Relaxed surfaces of CuGa2AsSe2 (I-4m2)

Miller indices refer to the conventional cell with roughly a = 4.0 Å, c = 17.0 Å. A slab's termination, or an adsorbate's site, needn't be the most stable one. Unless it was free, the lattice is the bulk crystal's, which may come from another functional.

A (001) slab (4 As, 4 Cu, 8 Ga and 8 Se atoms), relaxed in r2SCAN:
24
Lattice="5.6044 0 0 0 5.6044 0 0 0 31.0629" pbc="T T F"
Cu 0 0 8.21
Se 1.566 1.566 8.39
Se 4.038 4.038 8.39
Ga 2.802 0 9.866
Ga 0 2.802 9.866
As 4.217 1.387 11.3
As 1.387 4.217 11.3
Ga 0 0 12.735
Ga 2.802 2.802 12.699
Se 1.408 1.408 14.173
Se 4.197 4.197 14.173
Cu 2.802 0 15.531
Cu 0 2.802 15.531
Se 4.21 1.395 16.89
Se 1.395 4.21 16.89
Ga 2.802 2.802 18.327
Ga 0 0 18.364
As 1.415 1.415 19.762
As 4.189 4.189 19.762
Ga 2.802 0 21.197
Ga 0 2.802 21.197
Se 4.368 1.236 22.672
Se 1.236 4.368 22.672
Cu 2.802 2.802 22.853

A (001) slab (2 As, 2 Cu, 4 Ga and 4 Se atoms), relaxed in r2SCAN with the first 5 atoms held:
12
Lattice="3.9629 0 0 0 3.9629 0 0 0 29.7046" pbc="T T F"
Ga 0 0 12.718
Se 0 1.981 14.173
Cu 1.981 1.981 15.531
Se 1.981 0 16.89
Ga 0 0 18.345
Cu 0 0 7.316
Se 0 1.981 8.29
Ga 1.981 1.981 9.849
As 1.981 0 11.248
As 0 1.981 19.729
Ga 1.981 1.981 21.209
Se 1.981 0 22.588
